Relaxed structures: R-3m CuGaO2(01-12) on Fd-3m Si(100)

4 cells of CuGaO2(01-12) on 5 of Si(100), with [4-1-3-1] along [01-3]; the film is strained by +2.6% and +1.6% in the plane and −1.6% along its normal. The learned potential PET-MAD placed the film on the substrate, for up to three pairs of terminations. DFT then relaxed up to 6 Å on each side of the interface, with the rest of the substrate held and the rest of the film rigid, and the same atoms of each slab alone.

The interface (36 Cu, 36 Ga, 10 H, 72 O and 85 Si atoms), relaxed in r2SCAN+rVV10:
239
Lattice="3.8403 7.6806 0 -7.6806 3.8403 0 0 0 60.48" pbc="T T F"
H -1.918 1.659 7.823
H -5.758 5.5 7.823
H -1.918 5.5 7.823
H 1.923 5.5 7.823
H -1.918 9.34 7.823
H -5.766 3.691 8.973
H -1.926 3.691 8.973
H -5.766 7.531 8.973
H -1.926 7.531 8.973
H 1.915 7.531 8.973
Si -1.92 2.223 9.196
Si -5.761 6.063 9.196
Si -1.92 6.063 9.196
Si 1.92 6.063 9.196
Si -1.92 9.904 9.196
Si -0.001 1.895 10.487
Si -3.842 5.736 10.487
Si -0.001 5.736 10.487
Si -3.842 9.576 10.487
Si -0.001 9.576 10.487
Si -3.84 3.818 11.844
Si 0 3.818 11.844
Si -3.84 7.658 11.844
Si 0 7.658 11.844
Si -3.84 11.498 11.844
Si -5.761 3.842 13.2
Si -1.921 3.842 13.2
Si 1.92 3.842 13.2
Si -1.921 7.683 13.2
Si 1.92 7.683 13.2
Si -1.92 1.92 14.555
Si -5.76 5.76 14.555
Si -1.92 5.76 14.555
Si 1.92 5.76 14.555
Si -1.92 9.601 14.555
Si -3.84 1.92 15.912
Si 0 1.92 15.912
Si -3.84 5.76 15.912
Si 0 5.76 15.912
Si -3.84 9.601 15.912
Si 0 0 17.27
Si -3.84 3.84 17.27
Si 0 3.84 17.27
Si -3.84 7.681 17.27
Si 0 7.681 17.27
Si -5.76 3.84 18.628
Si -1.92 3.84 18.628
Si 1.92 3.84 18.628
Si -1.92 7.681 18.628
Si 1.92 7.681 18.628
Si -1.92 1.92 19.985
Si -5.76 5.76 19.985
Si -1.92 5.76 19.985
Si 1.92 5.76 19.985
Si -1.92 9.601 19.985
Si -3.84 1.92 21.343
Si 0 1.92 21.343
Si -3.84 5.76 21.343
Si 0 5.76 21.343
Si -3.84 9.601 21.343
Si 0 0 22.701
Si -3.84 3.84 22.701
Si 0 3.84 22.701
Si -3.84 7.681 22.701
Si 0 7.681 22.701
Si -5.76 3.84 24.059
Si -1.92 3.84 24.059
Si 1.92 3.84 24.059
Si -1.92 7.681 24.059
Si 1.92 7.681 24.059
Si -1.92 1.92 25.417
Si -5.76 5.76 25.417
Si -1.92 5.76 25.417
Si 1.92 5.76 25.417
Si -1.92 9.601 25.417
Si -3.849 5.868 26.737
Si -0.002 9.541 26.733
Si 0.002 1.918 26.781
Si 0.022 5.702 26.8
Si -3.861 9.636 26.822
Si -3.841 3.874 27.884
Si 0.007 7.626 28.14
Si -0.022 0.052 28.198
Si 0.054 3.777 28.208
Si -3.892 7.734 28.231
Si -5.65 3.824 29.322
Si -2.013 3.828 29.303
Si -1.907 7.675 29.521
Si 1.884 7.776 29.576
Si -5.781 7.606 29.74
Si -2.48 5.691 30.646
Si -1.296 9.639 30.621
Si -2.737 2.083 30.697
Si -4.868 5.484 30.794
Si 1.783 5.866 30.921
O 0.367 6.194 31.866
O -4.814 4.669 32.339
O -2.047 5.335 32.293
O -3.633 11.306 32.594
Cu 0.106 7.961 32.7
Ga -2.831 3.416 32.797
Ga -1.926 10.523 32.784
Ga -4.603 9.684 32.855
Ga -0.134 4.804 33.02
Cu -0.327 1.431 33.066
Cu -5.443 6.239 33.128
Cu -2.54 7.031 33.07
O -0.996 3.137 33.425
O 1.633 4.117 33.435
O -3.982 2.002 33.528
O -3.018 8.787 33.459
O -3.057 4.176 34.73
O -5.912 3.261 34.82
O 2.68 6.153 34.784
O -0.256 5.242 34.859
Ga -4.136 2.587 35.332
Ga 1.652 4.519 35.316
Cu -6.517 4.972 35.314
Cu -3.656 5.897 35.254
Cu -0.817 6.923 35.339
Cu 2.146 7.859 35.318
Ga -3.149 9.319 35.319
Ga -1.267 3.539 35.351
O -2.271 1.879 35.828
O 0.578 2.857 35.822
O -4.221 7.622 35.808
O -1.352 8.605 35.848
O -4.254 2.99 37.242
O -1.39 3.951 37.245
O 1.497 4.913 37.225
O -3.315 9.706 37.232
Ga -2.431 2.292 37.726
Ga 0.449 3.252 37.726
Cu -4.833 4.692 37.726
Cu -1.952 5.652 37.726
Cu 0.928 6.612 37.726
Ga -4.351 8.053 37.726
Ga -1.471 9.013 37.726
Cu -3.873 11.413 37.726
O -0.596 1.608 38.235
O -5.397 6.409 38.235
O -2.516 7.369 38.235
O 0.364 8.329 38.235
O -2.594 2.748 39.634
O 0.286 3.708 39.634
O -4.514 8.509 39.634
O -1.634 9.469 39.634
Ga -0.755 2.066 40.142
Cu -6.037 3.505 40.142
Cu -3.157 4.466 40.142
Cu -0.277 5.426 40.142
Cu 2.603 6.386 40.142
Ga -5.556 6.866 40.142
Ga -2.675 7.826 40.142
Ga 0.205 8.786 40.142
O -6.601 5.222 40.651
O -3.721 6.182 40.651
O -0.841 7.142 40.651
O 2.039 8.102 40.651
O -0.919 2.522 42.051
O -5.719 7.322 42.051
O -2.839 8.282 42.051
O 0.041 9.242 42.051
Ga 0.92 1.839 42.558
Cu -4.362 3.279 42.558
Cu -1.481 4.239 42.558
Cu 1.399 5.199 42.558
Ga -3.88 6.64 42.558
Ga -1 7.6 42.558
Ga 1.88 8.56 42.558
Cu -3.401 9.999 42.558
O -0.125 0.195 43.067
O -4.926 4.996 43.067
O -2.045 5.956 43.067
O 0.835 6.916 43.067
O -2.123 1.335 44.467
O 0.757 2.295 44.467
O -4.043 7.096 44.467
O -1.163 8.056 44.467
Ga -0.284 0.653 44.974
Cu -2.686 3.052 44.974
Cu 0.194 4.013 44.974
Ga -5.085 5.453 44.974
Ga -2.204 6.413 44.974
Ga 0.676 7.373 44.974
Cu -4.606 8.813 44.974
Cu -1.726 9.773 44.974
O -6.13 3.809 45.483
O -3.25 4.769 45.483
O -0.37 5.729 45.483
O 2.51 6.689 45.483
O -0.448 1.109 46.883
O -5.248 5.909 46.883
O -2.368 6.869 46.883
O 0.512 7.829 46.883
Cu -1.01 2.826 47.39
Cu 1.87 3.786 47.39
Ga -6.289 4.266 47.391
Ga -3.409 5.227 47.391
Ga -0.529 6.187 47.391
Ga 2.352 7.147 47.391
Cu -2.931 8.586 47.39
Cu -0.05 9.546 47.39
O -4.455 3.583 47.899
O -1.574 4.543 47.899
O 1.306 5.503 47.899
O -3.495 10.303 47.899
O -6.424 4.678 49.314
O -3.543 5.638 49.314
O -0.663 6.598 49.314
O 2.217 7.558 49.314
Cu -2.19 1.589 49.745
Cu 0.69 2.55 49.745
Cu -4.11 7.35 49.745
Cu -1.23 8.31 49.745
Ga -4.599 4.008 49.819
Ga -1.719 4.968 49.819
Ga 1.161 5.928 49.819
Ga -3.639 10.728 49.819
O -2.761 3.299 50.209
O 0.119 4.259 50.209
O -4.681 9.059 50.209
O -1.801 10.02 50.209
O -4.706 4.332 51.788
O -1.826 5.292 51.788
O 1.055 6.252 51.788
O -3.746 11.052 51.788
Cu -0.491 1.293 52.131
Ga -2.824 3.482 52.118
Ga 0.056 4.442 52.118
Cu -5.291 6.094 52.131
Cu -2.411 7.054 52.131
Cu 0.469 8.014 52.131
Ga -4.745 9.242 52.118
Ga -1.864 10.203 52.118
O -3.942 2.037 52.656
O -1.062 2.997 52.656
O 1.819 3.957 52.656
O -2.982 8.758 52.656

The strained slab of R-3m CuGaO2(01-12) alone (36 Cu, 36 Ga and 72 O atoms), relaxed in r2SCAN+rVV10:
144
Lattice="3.8403 7.6806 0 -7.6806 3.8403 0 0 0 33.6" pbc="T T F"
O -4.789 4.548 6.722
O -1.908 5.508 6.721
O 0.972 6.469 6.721
O -3.829 11.269 6.721
Cu -0.556 1.452 7.231
Ga -5.906 3.099 7.249
Ga -3.025 4.059 7.249
Ga -0.145 5.019 7.249
Ga 2.735 5.979 7.248
Cu -5.356 6.253 7.232
Cu -2.476 7.212 7.232
Cu 0.404 8.173 7.231
O -4.023 2.251 7.573
O -1.142 3.211 7.572
O 1.738 4.171 7.574
O -3.063 8.971 7.573
O -5.966 3.283 9.155
O -3.086 4.243 9.154
O -0.206 5.204 9.154
O 2.674 6.163 9.153
Ga -4.131 2.576 9.548
Ga -1.25 3.537 9.548
Ga 1.63 4.497 9.549
Ga -3.171 9.297 9.548
Cu -6.536 4.992 9.617
Cu -3.655 5.952 9.617
Cu -0.776 6.912 9.617
Cu 2.105 7.872 9.617
O -2.305 1.904 10.036
O 0.574 2.864 10.036
O -4.226 7.664 10.036
O -1.346 8.624 10.036
O -4.269 2.99 11.473
O -1.389 3.95 11.472
O 1.491 4.91 11.473
O -3.309 9.711 11.473
Ga -2.439 2.306 11.961
Ga 0.442 3.266 11.961
Cu -4.84 4.706 11.96
Cu -1.96 5.666 11.96
Cu 0.92 6.626 11.96
Ga -4.359 8.067 11.961
Ga -1.479 9.027 11.961
Cu -3.88 11.427 11.96
O -0.604 1.622 12.469
O -5.404 6.423 12.469
O -2.524 7.383 12.469
O 0.356 8.343 12.469
O -2.602 2.762 13.869
O 0.278 3.722 13.869
O -4.522 8.523 13.869
O -1.642 9.483 13.869
Ga -0.763 2.08 14.377
Cu -6.045 3.519 14.377
Cu -3.165 4.479 14.377
Cu -0.285 5.44 14.377
Cu 2.596 6.4 14.377
Ga -5.563 6.88 14.377
Ga -2.683 7.84 14.377
Ga 0.197 8.8 14.377
O -6.609 5.236 14.886
O -3.729 6.196 14.886
O -0.849 7.156 14.886
O 2.032 8.116 14.886
O -0.926 2.536 16.285
O -5.727 7.336 16.285
O -2.847 8.296 16.285
O 0.034 9.256 16.285
Ga 0.913 1.853 16.793
Cu -4.369 3.293 16.793
Cu -1.489 4.253 16.793
Cu 1.391 5.213 16.793
Ga -3.888 6.654 16.793
Ga -1.008 7.614 16.793
Ga 1.873 8.574 16.793
Cu -3.409 10.013 16.793
O -0.133 0.209 17.302
O -4.933 5.01 17.302
O -2.053 5.97 17.302
O 0.827 6.93 17.302
O -2.131 1.349 18.702
O 0.749 2.309 18.702
O -4.051 7.11 18.702
O -1.171 8.07 18.702
Ga -0.292 0.667 19.209
Cu -2.694 3.066 19.209
Cu 0.186 4.027 19.209
Ga -5.092 5.467 19.209
Ga -2.212 6.427 19.209
Ga 0.668 7.387 19.209
Cu -4.614 8.827 19.209
Cu -1.734 9.787 19.209
O -6.138 3.823 19.718
O -3.258 4.783 19.718
O -0.378 5.743 19.718
O 2.503 6.703 19.718
O -0.455 1.123 21.118
O -5.256 5.923 21.118
O -2.376 6.883 21.118
O 0.505 7.843 21.118
Cu -1.018 2.84 21.625
Cu 1.862 3.8 21.625
Ga -6.297 4.28 21.625
Ga -3.417 5.241 21.625
Ga -0.537 6.201 21.625
Ga 2.344 7.161 21.625
Cu -2.938 8.6 21.625
Cu -0.058 9.56 21.625
O -4.462 3.596 22.134
O -1.582 4.557 22.134
O 1.298 5.517 22.134
O -3.502 10.317 22.134
O -6.431 4.692 23.549
O -3.551 5.652 23.549
O -0.671 6.612 23.549
O 2.209 7.572 23.549
Cu -2.198 1.603 23.98
Cu 0.683 2.563 23.98
Cu -4.118 7.364 23.98
Cu -1.238 8.324 23.98
Ga -4.607 4.022 24.054
Ga -1.727 4.982 24.054
Ga 1.153 5.942 24.054
Ga -3.647 10.742 24.054
O -2.769 3.313 24.444
O 0.111 4.273 24.444
O -4.689 9.073 24.444
O -1.809 10.034 24.444
O -4.714 4.346 26.023
O -1.833 5.306 26.023
O 1.047 6.266 26.023
O -3.754 11.066 26.023
Cu -0.499 1.307 26.366
Ga -2.832 3.496 26.353
Ga 0.048 4.456 26.353
Cu -5.299 6.108 26.366
Cu -2.419 7.068 26.366
Cu 0.461 8.028 26.366
Ga -4.752 9.257 26.353
Ga -1.872 10.217 26.353
O -3.95 2.051 26.891
O -1.069 3.011 26.891
O 1.811 3.971 26.891
O -2.99 8.771 26.891
